Relaxed crystal structures

Yb2ZnSe4 (Fd-3m), relaxed in r2SCAN:
{"group": "Fd-3m", "origin": 2, "cell": {"a": 11.351}, "sites": [["Yb", "16c", 0, 0, 0], ["Zn", "8b", 0.375, 0.375, 0.375], ["Se", "32e", 0.2491, 0.2491, 0.2491]]}
